Relaxed structures from a DFT study of these cases:
- tetrakis(dimethylamido)zirconium adsorbed on a full inhibitor layer of acetic acid (bound by AcOH + OH* → C2H3O2* + H2O; 3.4 per nm²) on amorphous SiO2 with 4.1 OH per nm²
- the reaction [C2H3O2]* + Zr(NMe2)4 → NMe2* + [C2H3O2]Zr(NMe2)3 (Zr(NMe2)4 = tetrakis(dimethylamido)zirconium) at a full inhibitor layer of acetic acid (bound by AcOH + OH* → C2H3O2* + H2O; 3.4 per nm²) on amorphous SiO2 with 4.1 OH per nm²
- the reaction O-H* + Zr(NMe2)4 → O-Zr(NMe2)3* + HNMe2 (Zr(NMe2)4 = tetrakis(dimethylamido)zirconium) at a full inhibitor layer of acetic acid (bound by AcOH + OH* → C2H3O2* + H2O; 3.4 per nm²) on amorphous SiO2 with 4.1 OH per nm²
- tetrakis(dimethylamido)zirconium adsorbed on a full inhibitor layer of acetic acid (bound by AcOH + OH* → C2H3O2* + H2O; 3.4 per nm²), less one molecule per cell, on amorphous SiO2 with 4.1 OH per nm²
- the reaction O-H* + Zr(NMe2)4 → O-Zr(NMe2)3* + HNMe2 (Zr(NMe2)4 = tetrakis(dimethylamido)zirconium) at a full inhibitor layer of acetic acid (bound by AcOH + OH* → C2H3O2* + H2O; 3.4 per nm²), less one molecule per cell, on amorphous SiO2 with 4.1 OH per nm²
- the reaction [C2H3O2]* + Zr(NMe2)4 → NMe2* + [C2H3O2]Zr(NMe2)3 (Zr(NMe2)4 = tetrakis(dimethylamido)zirconium) at a full inhibitor layer of acetic acid (bound by AcOH + OH* → C2H3O2* + H2O; 3.4 per nm²), less one molecule per cell, on amorphous SiO2 with 4.1 OH per nm²

They can include metastable forms and reference structures, such as a clean host or a free molecule. Learned potentials proposed many of the starting structures, and made any amorphous part.

A slab (C18H46N4O65Si29Zr), relaxed in r2SCAN+rVV10 with the first 34 atoms held:
163
Lattice="12.0481 0 0 -0.1842 12.0409 0 0 0 30" pbc="T T F"
H 6.495 8.504 6
H 1.397 2.37 6.221
H 5.891 4.253 6.189
H 11.44 11.547 6.236
O 0.269 11.591 6.618
O 0.771 2.226 6.933
O 8.161 3.645 7.092
H 10.633 4.226 7.212
Si 6.606 3.958 7.436
Si 6.571 8.685 7.449
Si 0.771 0.764 7.654
O 7.192 10.182 7.744
H 2.94 4.14 7.884
Si 9.444 3.98 8.027
O 5.941 2.668 8.148
O 7.549 7.546 8.092
O 5.076 8.57 8.086
O 2.237 0.405 8.21
O 6.488 5.182 8.481
O 9.145 0.083 8.704
O 11.695 0.874 8.784
O 9.067 5.368 8.81
O 3.884 10.753 8.875
O 9.703 2.679 8.951
Si 7.654 6.183 8.968
Si 7.948 10.878 9.001
Si 3.326 0.06 9.346
Si 10.2 1.178 9.301
Si 4.285 9.267 9.312
O 8.806 9.659 9.647
O 2.968 8.441 9.835
O 6.863 11.426 10.101
O 5.329 9.28 10.562
O 2.308 11.819 10.685
Si 3.007 4.298 9.337
O 2.988 5.891 9.492
O 4.477 1.166 9.664
Si 5.364 2.52 9.664
O 4.383 3.751 9.989
O 1.806 3.578 10.158
O 7.291 6.469 10.513
Si 2.843 7.03 10.601
O 6.559 2.664 10.777
O 10.335 1.081 10.904
Si 9.221 9.471 11.208
O 1.423 6.79 11.351
O 10.719 9.96 11.457
O 11.765 3.244 11.602
O 4.141 7.044 11.591
Si 1.341 3.301 11.69
O 9.007 7.96 11.72
Si 7.114 11.463 11.713
Si 10.506 2.306 11.949
O 9.086 3.149 11.865
Si 7.647 7.113 11.943
Si 4.96 8.423 11.927
O 7.912 0.866 12.043
Si 7.604 2.438 11.992
Si 2.009 0.28 12.142
O 8.221 10.375 12.087
O 1.998 1.914 12.233
O 0.312 11.816 12.282
O 6.405 8.001 12.52
O 1.772 4.558 12.652
Si 1.223 6.094 12.818
Si 11.468 10.573 12.755
O 5.895 11.234 12.753
O 3.979 9.249 12.897
O 7.907 5.963 13.032
O 2.765 11.597 13.235
O 0.335 9.349 13.27
O 10.769 1.763 13.439
O 7.095 2.827 13.486
O 11.783 6.015 13.464
H 9.267 3.91 13.64
O 1.967 7.168 13.795
O 10.377 11.177 13.817
Si 3.344 10.283 13.983
H 5.606 4.665 14.168
H 5.355 6.4 14.169
Si 10.253 0.61 14.445
Si 1.154 8.479 14.373
Si 5.906 11.345 14.397
O 9.223 4.292 14.528
Si 8.577 5.771 14.488
O 8.708 0.969 14.728
O 6.141 0.848 14.811
Si 7.374 1.886 14.811
C 5.286 5.505 14.789
O 9.698 6.893 14.797
O 2.28 9.495 14.917
O 7.166 10.434 14.941
H 0.482 3.917 15.008
Si 11.283 6.5 14.968
O 4.534 10.741 14.96
H 4.266 5.363 15.138
O 1 0.206 15.252
H 2.715 2.908 15.389
O 0.024 7.891 15.369
O 7.485 5.943 15.703
H 9.507 9.636 15.762
O 10.959 0.64 15.93
H 4.298 2.261 15.902
H 11.152 3.267 15.92
C 11.977 3.982 15.946
C 6.202 5.649 15.952
C 0.211 0.351 16.156
C 3.316 2.599 16.241
O 7.237 2.787 16.154
N 11.489 5.334 16.156
C 7.639 10.544 16.224
H 8.306 8.54 16.399
C 8.711 9.548 16.504
H 5.385 8.738 16.646
H 2.854 1.74 16.726
H 0.616 3.712 16.755
O 3.031 4.871 16.996
O 7.211 11.366 16.99
O 5.866 5.568 17.115
O 9.213 2.476 17.195
C 3.503 3.709 17.231
H 9.633 5.044 17.171
C 8.039 2.692 17.288
C 10.631 5.469 17.331
H 3.041 9.216 17.419
H 9.096 9.694 17.509
C 0.511 0.243 17.612
H 10.524 6.52 17.613
H 6.414 7.792 17.744
C 5.539 8.443 17.699
H 1.558 0.004 17.77
H 0.245 1.181 18.105
H 11.742 11.511 18.051
H 11.076 4.941 18.175
H 5.784 9.365 18.247
O 4.174 3.506 18.281
H 1.199 5.917 18.257
N 4.374 7.798 18.263
C 3.296 8.765 18.389
H 6.363 2.327 18.544
C 7.276 2.921 18.535
H 6.948 3.964 18.582
Zr 4.173 5.792 18.783
H 2.4 8.295 18.796
H 3.581 9.589 19.061
C 1.152 5.901 19.349
H 7.911 2.693 19.386
H 0.565 5.018 19.649
H 0.582 6.784 19.68
N 2.472 5.865 19.931
H 6.664 7.233 20.011
N 5.565 5.464 20.268
H 7.643 5.821 20.463
C 6.673 6.323 20.614
H 4.723 3.613 20.791
H 6.472 3.714 21.052
C 5.53 4.281 21.099
C 2.393 5.854 21.375
H 1.847 4.972 21.745
H 6.634 6.627 21.671
H 1.858 6.741 21.748
H 3.389 5.852 21.816
H 5.371 4.542 22.157

A slab (C10H25NO63Si29), relaxed in r2SCAN+rVV10 with the first 34 atoms held:
128
Lattice="12.0481 0 0 -0.1842 12.0409 0 0 0 30" pbc="T T F"
H 6.495 8.504 6
H 1.397 2.37 6.221
H 5.891 4.253 6.189
H 11.44 11.547 6.235
O 0.269 11.591 6.618
O 0.771 2.226 6.933
O 8.161 3.645 7.092
H 10.633 4.226 7.212
Si 6.606 3.958 7.436
Si 6.571 8.685 7.449
Si 0.771 0.764 7.654
O 7.192 10.182 7.744
H 2.94 4.14 7.884
Si 9.444 3.98 8.027
O 5.941 2.668 8.148
O 7.549 7.546 8.092
O 5.076 8.57 8.086
O 2.237 0.405 8.21
O 6.488 5.182 8.481
O 9.145 0.083 8.704
O 11.695 0.874 8.784
O 9.067 5.368 8.81
O 3.884 10.753 8.875
O 9.703 2.679 8.951
Si 7.654 6.183 8.968
Si 7.948 10.878 9.001
Si 3.326 0.06 9.346
Si 10.2 1.178 9.301
Si 4.285 9.267 9.312
O 8.806 9.659 9.647
O 2.968 8.441 9.835
O 6.863 11.426 10.101
O 5.329 9.28 10.562
O 2.308 11.819 10.685
Si 3.009 4.297 9.334
O 3.006 5.891 9.479
O 4.478 1.162 9.662
Si 5.362 2.516 9.663
O 4.38 3.745 9.991
O 1.799 3.591 10.155
O 7.311 6.457 10.522
Si 2.849 7.026 10.588
O 6.553 2.647 10.78
O 10.329 1.077 10.903
Si 9.211 9.476 11.211
O 1.415 6.795 11.31
O 10.698 9.999 11.462
O 11.755 3.238 11.594
O 4.14 7.039 11.587
Si 1.33 3.306 11.683
O 9.018 7.963 11.724
Si 7.105 11.464 11.714
O 9.074 3.152 11.848
Si 10.49 2.308 11.938
Si 4.967 8.413 11.924
Si 7.601 2.429 11.992
Si 7.667 7.101 11.956
Si 2.004 0.287 12.138
O 7.922 0.858 12.054
O 8.198 10.362 12.091
O 1.999 1.923 12.223
O 0.301 11.84 12.28
O 6.411 7.982 12.514
O 1.73 4.574 12.643
Si 1.179 6.113 12.772
Si 11.453 10.602 12.757
O 5.88 11.258 12.752
O 3.99 9.24 12.899
O 7.954 5.974 13.061
O 2.753 11.586 13.225
O 0.321 9.374 13.262
O 10.734 1.772 13.434
O 11.712 6.084 13.362
O 7.099 2.816 13.487
H 9.249 3.89 13.642
O 1.926 7.173 13.765
O 10.379 11.196 13.845
Si 3.341 10.277 13.974
H 5.688 4.662 14.109
H 5.291 6.369 14.08
Si 1.135 8.491 14.353
Si 5.891 11.353 14.398
Si 10.247 0.63 14.464
O 9.23 4.252 14.538
Si 8.57 5.732 14.539
H -0.049 3.741 14.575
C 5.28 5.477 14.707
O 6.141 0.849 14.835
O 8.706 0.978 14.786
Si 7.367 1.892 14.825
Si 11.331 6.481 14.929
O 9.729 6.796 14.915
O 2.27 9.491 14.907
O 7.149 10.425 14.923
H 4.26 5.258 15.006
O 4.521 10.744 14.958
O 1.023 0.448 15.174
O 0.006 7.904 15.353
C 0.026 3.898 15.649
O 7.453 5.908 15.713
H 9.373 9.464 15.738
O 10.982 0.72 15.935
C 6.112 5.721 15.923
H 1.018 3.558 15.973
N 11.905 5.302 15.977
C 0.271 0.615 16.104
H 11.305 3.289 16.131
O 7.2 2.815 16.153
C 7.551 10.461 16.233
H 8.163 8.456 16.497
C 8.61 9.452 16.515
O 5.69 5.796 17.041
O 7.067 11.229 17.022
O 9.186 2.749 17.223
C 8.001 2.914 17.272
C -0.065 5.557 17.408
C 0.666 0.735 17.537
H 9.04 9.635 17.495
H 1.747 0.738 17.629
H 11.86 6.62 17.618
H 0.914 5.252 17.794
H 0.232 1.644 17.954
H 11.211 5 17.951
H 0.059 11.94 18.097
H 6.709 4.22 18.323
C 7.198 3.256 18.478
H 6.411 2.512 18.609
H 7.841 3.288 19.352

A molecule (C8H21N3O2Zr), relaxed in r2SCAN+rVV10:
35
C8H21N3O2Zr
C -2.141 -0.857 -3.586
C -1.366 -0.557 -2.346
O -0.416 0.283 -2.37
O -1.647 -1.133 -1.246
H -1.454 -1.167 -4.373
H -2.626 0.058 -3.929
H -2.885 -1.627 -3.405
Zr -0.052 -0.025 -0.142
C 1.996 2.125 -1.5
N 1.422 1.343 -0.437
C 2.057 1.563 0.848
H 3.063 1.897 -1.638
H 1.476 1.918 -2.434
H 1.922 3.203 -1.293
H 1.582 0.947 1.629
H 1.976 2.609 1.177
H 3.122 1.292 0.837
C -2.41 0.037 1.818
N -1.35 0.817 1.213
C -1.337 2.174 1.714
H -2.44 -0.973 1.402
H -3.395 0.49 1.632
H -2.286 -0.05 2.907
H -1.171 2.207 2.802
H -0.548 2.756 1.233
H -2.293 2.682 1.518
C 0.13 -2.83 1.093
N 0.887 -1.717 0.558
C 2.311 -1.959 0.638
H -0.944 -2.657 0.993
H 0.358 -3.762 0.556
H 0.347 -3.001 2.158
H 2.646 -2.094 1.678
H 2.595 -2.868 0.088
H 2.869 -1.124 0.209

A slab (C16H44N4O64Si29Zr), relaxed in r2SCAN+rVV10 with the first 34 atoms held:
158
Lattice="12.0481 0 0 -0.1842 12.0409 0 0 0 30" pbc="T T F"
H 6.495 8.504 6
H 1.397 2.37 6.221
H 5.891 4.253 6.189
H 11.44 11.547 6.236
O 0.269 11.591 6.618
O 0.771 2.226 6.933
O 8.161 3.645 7.092
H 10.633 4.226 7.212
Si 6.606 3.958 7.436
Si 6.571 8.685 7.449
Si 0.771 0.764 7.654
O 7.192 10.182 7.744
H 2.94 4.14 7.884
Si 9.444 3.98 8.027
O 5.941 2.668 8.148
O 7.549 7.546 8.092
O 5.076 8.57 8.086
O 2.237 0.405 8.21
O 6.488 5.182 8.481
O 9.145 0.083 8.704
O 11.695 0.874 8.784
O 9.067 5.368 8.81
O 3.884 10.753 8.875
O 9.703 2.679 8.951
Si 7.654 6.183 8.968
Si 7.948 10.878 9.001
Si 3.326 0.06 9.346
Si 10.2 1.178 9.301
Si 4.285 9.267 9.312
O 8.806 9.659 9.647
O 2.968 8.441 9.835
O 6.863 11.426 10.101
O 5.329 9.28 10.562
O 2.308 11.819 10.685
Si 2.996 4.301 9.329
O 2.996 5.895 9.481
O 4.472 1.164 9.663
Si 5.351 2.524 9.659
O 4.366 3.749 9.985
O 1.784 3.583 10.132
O 7.301 6.473 10.514
Si 2.843 7.028 10.592
O 6.527 2.666 10.78
O 10.333 1.095 10.904
Si 9.209 9.482 11.213
O 1.417 6.792 11.326
O 10.698 10.004 11.466
O 11.739 3.274 11.573
O 4.135 7.045 11.592
Si 1.309 3.318 11.663
O 9.005 7.972 11.744
Si 7.109 11.481 11.712
O 9.046 3.171 11.756
Si 10.459 2.358 11.927
Si 4.965 8.416 11.926
Si 7.598 2.469 11.974
Si 7.66 7.093 11.953
Si 2.009 0.301 12.13
O 7.884 0.887 12.059
O 8.213 10.39 12.093
O 1.981 1.931 12.207
O 0.321 11.833 12.326
O 6.405 7.971 12.526
O 1.753 4.571 12.616
Si 1.223 6.104 12.799
Si 11.448 10.599 12.767
O 5.892 11.233 12.756
O 3.986 9.263 12.89
O 7.943 5.918 13.016
O 0.296 9.356 13.271
O 2.749 11.63 13.258
O 10.739 1.793 13.403
O 11.748 6.084 13.385
O 7.083 2.85 13.477
O 1.968 7.215 13.739
O 10.417 11.213 13.873
Si 3.348 10.296 13.97
H 5.315 4.627 14.208
H 5.404 6.383 14.18
Si 1.154 8.497 14.343
Si 5.903 11.347 14.396
Si 10.292 0.664 14.465
O 9.291 4.226 14.495
Si 8.584 5.667 14.47
O 8.718 0.968 14.733
O 6.15 0.852 14.808
Si 7.387 1.876 14.755
C 5.207 5.527 14.823
O 9.676 6.821 14.826
Si 11.266 6.545 14.878
O 2.258 9.53 14.899
O 7.148 10.426 14.96
O 4.527 10.751 14.96
H 4.198 5.567 15.23
O 0.036 7.871 15.349
H 9.54 3.847 15.366
O 1.534 4.984 15.486
O 7.464 5.81 15.662
H 9.459 9.582 15.78
O 11.096 0.776 15.86
C 6.194 5.471 15.934
H 3.437 3.54 16.006
O 11.454 5.375 16.037
H 4.54 2.148 16.155
O 7.333 2.727 16.161
C 0.599 4.753 16.217
H 4.334 7.934 16.236
C 7.612 10.523 16.242
H 8.241 8.508 16.431
H 10.747 1.446 16.463
C 8.666 9.509 16.526
H 2.839 1.983 16.58
C 3.696 2.676 16.619
H 0.515 2.779 16.919
O 9.446 2.958 16.859
H 1.949 7.314 16.92
O 7.193 11.349 17.012
C 8.27 2.768 17.132
O 5.933 5.165 17.077
C 0.599 3.783 17.344
C 4.533 7.821 17.319
H 5.602 7.636 17.447
H 9.063 9.655 17.526
H 4.32 8.803 17.769
H 1.558 3.825 17.865
N 3.735 6.78 17.924
C 2.341 7.177 17.938
N 4.004 3.07 17.975
H 11.815 3.952 18.021
H 5.024 1.255 18.372
H 1.725 6.421 18.433
H 7.227 1.617 18.538
C 7.736 2.582 18.494
H 2.191 8.131 18.469
H 6.981 3.352 18.711
C 4.243 1.904 18.799
Zr 4.313 4.959 18.804
H 3.34 1.28 18.899
H 7.087 6.4 18.894
H 8.543 2.626 19.22
H 4.557 2.189 19.81
H 8.083 5.277 19.828
C 7.149 5.867 19.845
H 1.998 2.902 20.001
N 5.987 5.034 20.055
N 2.845 4.798 20.26
H 7.263 6.615 20.644
C 1.928 3.764 20.665
H 0.882 4.116 20.656
H 3.458 6.728 20.837
C 2.754 5.946 21.142
H 1.746 6.391 21.133
C 6.065 4.353 21.329
H 6.912 3.647 21.367
H 5.149 3.79 21.524
H 2.129 3.415 21.692
H 6.204 5.06 22.161
H 2.985 5.68 22.185

A slab (C16H44N4O64Si29Zr), relaxed in r2SCAN+rVV10 with the first 34 atoms held:
158
Lattice="12.0481 0 0 -0.1842 12.0409 0 0 0 30" pbc="T T F"
H 6.495 8.504 6
H 1.397 2.37 6.221
H 5.891 4.253 6.189
H 11.44 11.547 6.236
O 0.269 11.591 6.618
O 0.771 2.226 6.933
O 8.161 3.645 7.092
H 10.633 4.226 7.212
Si 6.606 3.958 7.436
Si 6.571 8.685 7.449
Si 0.771 0.764 7.654
O 7.192 10.182 7.744
H 2.94 4.14 7.884
Si 9.444 3.98 8.027
O 5.941 2.668 8.148
O 7.549 7.546 8.092
O 5.076 8.57 8.086
O 2.237 0.405 8.21
O 6.488 5.182 8.481
O 9.145 0.083 8.704
O 11.695 0.874 8.784
O 9.067 5.368 8.81
O 3.884 10.753 8.875
O 9.703 2.679 8.951
Si 7.654 6.183 8.968
Si 7.948 10.878 9.001
Si 3.326 0.06 9.346
Si 10.2 1.178 9.301
Si 4.285 9.267 9.312
O 8.806 9.659 9.647
O 2.968 8.441 9.835
O 6.863 11.426 10.101
O 5.329 9.28 10.562
O 2.308 11.819 10.685
Si 2.996 4.3 9.33
O 2.988 5.893 9.484
O 4.47 1.165 9.662
Si 5.35 2.524 9.656
O 4.368 3.751 9.986
O 1.788 3.577 10.133
O 7.31 6.467 10.518
Si 2.839 7.029 10.594
O 6.533 2.66 10.768
O 10.341 1.099 10.904
Si 9.207 9.488 11.215
O 1.414 6.797 11.332
O 10.69 10.024 11.481
O 11.74 3.281 11.573
O 4.136 7.042 11.589
Si 1.31 3.317 11.664
O 9.015 7.975 11.738
Si 7.107 11.484 11.712
O 9.048 3.178 11.751
Si 10.46 2.365 11.924
Si 4.973 8.409 11.923
Si 7.604 2.465 11.96
Si 7.674 7.091 11.955
Si 2.014 0.297 12.134
O 7.901 0.885 12.052
O 8.198 10.381 12.094
O 1.974 1.927 12.208
O 0.334 11.815 12.357
O 6.411 7.96 12.524
O 1.755 4.572 12.614
Si 1.222 6.103 12.804
Si 11.433 10.602 12.794
O 5.885 11.259 12.754
O 3.997 9.255 12.892
O 7.987 5.928 13.022
O 2.773 11.633 13.248
O 0.238 9.335 13.317
O 10.73 1.808 13.404
O 11.755 6.073 13.412
O 7.071 2.85 13.452
O 1.968 7.216 13.742
H 5.725 4.765 13.858
O 10.4 11.237 13.888
Si 3.356 10.295 13.963
H 5.114 6.381 14.173
Si 1.148 8.49 14.359
Si 5.897 11.365 14.396
Si 10.274 0.691 14.476
Si 8.573 5.689 14.503
O 9.248 4.233 14.565
C 5.252 5.391 14.613
O 8.701 1.002 14.748
Si 7.362 1.901 14.749
O 6.13 0.87 14.817
H 4.28 4.991 14.893
Si 11.284 6.524 14.914
O 9.695 6.81 14.878
O 2.249 9.544 14.879
O 7.159 10.453 14.938
O 4.532 10.746 14.96
H 9.48 3.868 15.447
O 0.075 7.835 15.397
O 1.566 4.915 15.521
O 7.4 5.891 15.64
C 6.115 5.527 15.821
H 9.486 9.659 15.779
O 11.082 0.815 15.868
O 7.3 2.788 16.127
O 11.487 5.348 16.065
C 7.599 10.521 16.23
C 0.635 4.743 16.272
H 4.099 8.034 16.372
H 8.29 8.524 16.367
H 10.741 1.484 16.475
H 3.36 6.425 16.546
C 8.68 9.535 16.503
H 3.986 3.57 16.91
O 9.371 2.975 16.952
O 5.715 5.377 16.951
C 3.5 7.387 17.041
O 7.135 11.307 17.017
C 8.189 2.738 17.15
H 2.509 7.864 17.118
H 0.812 2.839 17.158
H 4.855 2.119 17.444
C 0.657 3.87 17.482
H 9.048 9.656 17.517
C 4.117 2.881 17.746
H 3.167 2.344 17.889
H 11.786 3.946 18.055
H 1.522 4.141 18.091
N 4.107 7.232 18.334
H 7.167 1.383 18.358
C 7.577 2.393 18.443
H 8.551 6.812 18.449
H 7.024 7.707 18.509
H 4.725 9.256 18.484
H 6.723 3.062 18.631
N 4.51 3.579 18.954
C 4.159 8.493 19.045
C 7.719 7.11 19.11
H 8.308 2.446 19.243
Zr 5.061 5.605 19.226
H 3.153 8.906 19.223
N 7.046 5.964 19.676
H 5.146 1.799 19.927
H 8.139 7.769 19.886
H 8.789 4.793 19.958
H 4.64 8.371 20.02
C 4.476 2.662 20.079
H 3.467 2.247 20.231
H 2.506 5.173 20.464
C 7.919 5.183 20.514
H 7.384 4.329 20.942
H 4.772 3.167 21
N 4.382 5.809 21.172
C 2.981 5.519 21.39
H 8.319 5.773 21.353
H 2.425 6.405 21.734
H 2.834 4.729 22.144
H 6.061 6.521 22.188
C 5.013 6.286 22.376
H 4.525 7.197 22.761
H 4.968 5.541 23.188

A slab (C16H44N4O64Si29Zr), relaxed in r2SCAN+rVV10 with the first 34 atoms held:
158
Lattice="12.0481 0 0 -0.1842 12.0409 0 0 0 30" pbc="T T F"
H 6.495 8.504 6
H 1.397 2.37 6.221
H 5.891 4.253 6.189
H 11.44 11.547 6.236
O 0.269 11.591 6.618
O 0.771 2.226 6.933
O 8.161 3.645 7.092
H 10.633 4.226 7.212
Si 6.606 3.958 7.436
Si 6.571 8.685 7.449
Si 0.771 0.764 7.654
O 7.192 10.182 7.744
H 2.94 4.14 7.884
Si 9.444 3.98 8.027
O 5.941 2.668 8.148
O 7.549 7.546 8.092
O 5.076 8.57 8.086
O 2.237 0.405 8.21
O 6.488 5.182 8.481
O 9.145 0.083 8.704
O 11.695 0.874 8.784
O 9.067 5.368 8.81
O 3.884 10.753 8.875
O 9.703 2.679 8.951
Si 7.654 6.183 8.968
Si 7.948 10.878 9.001
Si 3.326 0.06 9.346
Si 10.2 1.178 9.301
Si 4.285 9.267 9.312
O 8.806 9.659 9.647
O 2.968 8.441 9.835
O 6.863 11.426 10.101
O 5.329 9.28 10.562
O 2.308 11.819 10.685
Si 2.996 4.301 9.329
O 2.998 5.895 9.479
O 4.472 1.165 9.663
Si 5.351 2.524 9.659
O 4.365 3.749 9.985
O 1.785 3.586 10.134
O 7.3 6.473 10.515
Si 2.843 7.027 10.591
O 6.525 2.667 10.783
O 10.333 1.095 10.904
Si 9.21 9.481 11.212
O 1.418 6.788 11.323
O 10.701 9.998 11.464
O 11.737 3.274 11.572
O 4.136 7.044 11.591
Si 1.308 3.318 11.664
O 9.002 7.972 11.744
Si 7.111 11.48 11.712
O 9.045 3.17 11.757
Si 10.459 2.358 11.927
Si 4.964 8.416 11.924
Si 7.597 2.469 11.976
Si 7.656 7.094 11.953
Si 2.01 0.301 12.13
O 7.883 0.887 12.059
O 8.218 10.392 12.092
O 1.978 1.931 12.207
O 0.323 11.83 12.324
O 6.403 7.973 12.527
O 1.75 4.57 12.62
Si 1.223 6.105 12.798
Si 11.451 10.595 12.763
O 5.895 11.229 12.756
O 3.983 9.265 12.887
O 7.934 5.921 13.02
O 0.298 9.353 13.269
O 2.75 11.632 13.259
O 10.742 1.791 13.402
O 11.747 6.09 13.382
O 7.083 2.846 13.481
O 1.972 7.217 13.734
O 10.418 11.208 13.868
Si 3.348 10.297 13.968
H 5.331 4.688 14.205
H 5.38 6.444 14.252
Si 1.158 8.496 14.341
Si 5.907 11.34 14.396
Si 10.296 0.659 14.462
O 9.293 4.233 14.487
Si 8.585 5.673 14.47
O 8.723 0.962 14.729
O 6.158 0.843 14.809
Si 7.393 1.871 14.757
O 9.676 6.831 14.817
C 5.207 5.557 14.859
Si 11.264 6.551 14.875
O 2.259 9.532 14.899
O 7.152 10.416 14.958
O 4.53 10.747 14.959
H 4.201 5.559 15.274
H 9.542 3.848 15.356
O 0.042 7.87 15.352
O 1.519 5.011 15.484
O 7.474 5.814 15.671
H 4.421 2.165 15.834
H 9.476 9.591 15.777
O 11.103 0.767 15.855
H 3.279 3.529 15.896
O 11.438 5.378 16.035
C 6.207 5.478 15.957
O 7.348 2.714 16.167
C 0.583 4.757 16.207
C 7.622 10.516 16.238
H 2.773 1.914 16.399
C 3.613 2.63 16.414
H 4.094 7.903 16.402
H 8.264 8.503 16.412
H 10.76 1.441 16.456
C 8.68 9.506 16.518
O 9.47 2.956 16.834
H 0.501 2.767 16.861
O 7.204 11.342 17.008
C 8.301 2.747 17.124
O 5.958 5.163 17.1
H 1.773 7.24 17.17
C 0.582 3.761 17.31
H 5.437 7.527 17.504
C 4.36 7.701 17.455
H 9.072 9.646 17.521
N 4.034 2.925 17.764
H 1.537 3.791 17.837
H 5.158 1.136 17.923
H 11.797 3.914 17.99
N 3.609 6.596 18.011
H 4.162 8.635 18.003
C 2.217 6.985 18.143
H 7.304 1.552 18.526
C 4.387 1.706 18.462
C 7.798 2.526 18.491
H 3.52 1.035 18.574
H 1.626 6.179 18.584
H 7.032 3.279 18.737
Zr 4.285 4.743 18.746
H 2.103 7.873 18.786
H 6.963 6.332 19.055
H 8.618 2.57 19.201
H 4.765 1.919 19.468
H 2.065 2.496 19.737
H 8.01 5.189 19.902
C 7.039 5.712 19.95
N 5.929 4.789 20.043
N 2.824 4.395 20.177
C 1.969 3.279 20.491
H 0.908 3.575 20.54
H 7.084 6.382 20.821
H 3.355 6.285 20.938
C 2.696 5.442 21.172
H 1.668 5.834 21.225
H 6.895 3.355 21.274
C 6.009 4.011 21.26
H 5.123 3.382 21.376
H 2.214 2.837 21.47
H 6.079 4.654 22.151
H 2.961 5.084 22.179

A slab (C8H20O64Si29), relaxed in r2SCAN+rVV10 with the first 34 atoms held:
121
Lattice="12.0481 0 0 -0.1842 12.0409 0 0 0 27.5" pbc="T T F"
H 6.495 8.504 6
H 1.397 2.37 6.221
H 5.891 4.253 6.189
H 11.44 11.547 6.235
O 0.269 11.591 6.618
O 0.771 2.226 6.933
O 8.161 3.645 7.092
H 10.633 4.226 7.212
Si 6.606 3.958 7.436
Si 6.571 8.685 7.449
Si 0.771 0.764 7.654
O 7.192 10.182 7.743
H 2.94 4.14 7.884
Si 9.444 3.98 8.027
O 5.941 2.668 8.148
O 7.549 7.546 8.092
O 5.076 8.57 8.086
O 2.237 0.405 8.21
O 6.488 5.182 8.481
O 9.145 0.083 8.704
O 11.695 0.874 8.784
O 9.067 5.368 8.81
O 3.884 10.753 8.875
O 9.703 2.679 8.951
Si 7.654 6.183 8.968
Si 7.948 10.878 9
Si 3.326 0.06 9.347
Si 10.2 1.178 9.301
Si 4.285 9.267 9.312
O 8.806 9.659 9.647
O 2.968 8.441 9.835
O 6.863 11.426 10.101
O 5.329 9.28 10.562
O 2.308 11.819 10.685
Si 3 4.298 9.327
O 3.003 5.893 9.468
O 4.471 1.164 9.661
Si 5.351 2.522 9.656
O 4.369 3.749 9.987
O 1.789 3.574 10.127
O 7.315 6.46 10.522
Si 2.844 7.023 10.581
O 6.538 2.661 10.76
O 10.34 1.101 10.905
Si 9.202 9.483 11.218
O 1.41 6.78 11.298
O 10.687 10.011 11.492
O 11.741 3.28 11.567
O 4.134 7.039 11.584
Si 1.312 3.312 11.657
O 9.008 7.972 11.742
Si 7.106 11.489 11.712
O 9.047 3.18 11.755
Si 10.46 2.368 11.924
Si 4.971 8.406 11.92
Si 7.599 2.472 11.961
Si 7.67 7.084 11.962
Si 2.004 0.29 12.133
O 7.898 0.891 12.051
O 8.195 10.383 12.093
O 1.969 1.92 12.206
O 0.321 11.813 12.348
O 6.408 7.961 12.521
O 1.762 4.569 12.603
Si 1.226 6.102 12.775
Si 11.418 10.608 12.803
O 5.881 11.267 12.753
O 3.998 9.256 12.889
O 7.971 5.933 13.045
O 2.75 11.615 13.254
O 10.735 1.818 13.408
O 7.046 2.865 13.443
O 11.76 6.065 13.381
O 0.223 9.355 13.359
O 1.967 7.232 13.694
O 10.376 11.256 13.881
Si 3.354 10.284 13.966
H 5.61 4.804 14.07
H 5.154 6.483 14.289
Si 1.15 8.479 14.358
Si 5.891 11.381 14.393
Si 10.247 0.707 14.472
Si 8.554 5.698 14.53
O 9.203 4.221 14.568
O 8.678 1.04 14.73
Si 7.334 1.926 14.746
O 6.108 0.886 14.809
C 5.213 5.517 14.795
Si 11.302 6.489 14.892
O 9.72 6.788 14.877
O 2.266 9.513 14.894
O 7.153 10.48 14.947
O 4.529 10.752 14.956
H 4.22 5.219 15.125
H 9.497 3.875 15.43
O 0.1 7.787 15.397
O 1.624 4.997 15.475
O 7.433 5.937 15.69
H 9.452 9.575 15.716
O 11.028 0.823 15.882
O 11.511 5.255 15.989
C 6.122 5.64 15.973
O 7.212 2.812 16.13
C 0.676 4.668 16.148
C 7.647 10.574 16.22
H 8.223 8.543 16.417
H 10.614 1.44 16.5
C 8.679 9.533 16.485
H 0.624 2.632 16.66
O 9.279 2.917 16.992
O 7.262 11.413 16.992
O 5.791 5.545 17.12
C 8.073 2.895 17.162
C 0.691 3.593 17.18
H 9.11 9.679 17.472
H 1.645 3.617 17.703
H 11.902 3.677 17.869
H 6.72 3.86 18.445
C 7.389 2.996 18.474
H 6.771 2.107 18.615
H 8.117 3.091 19.274
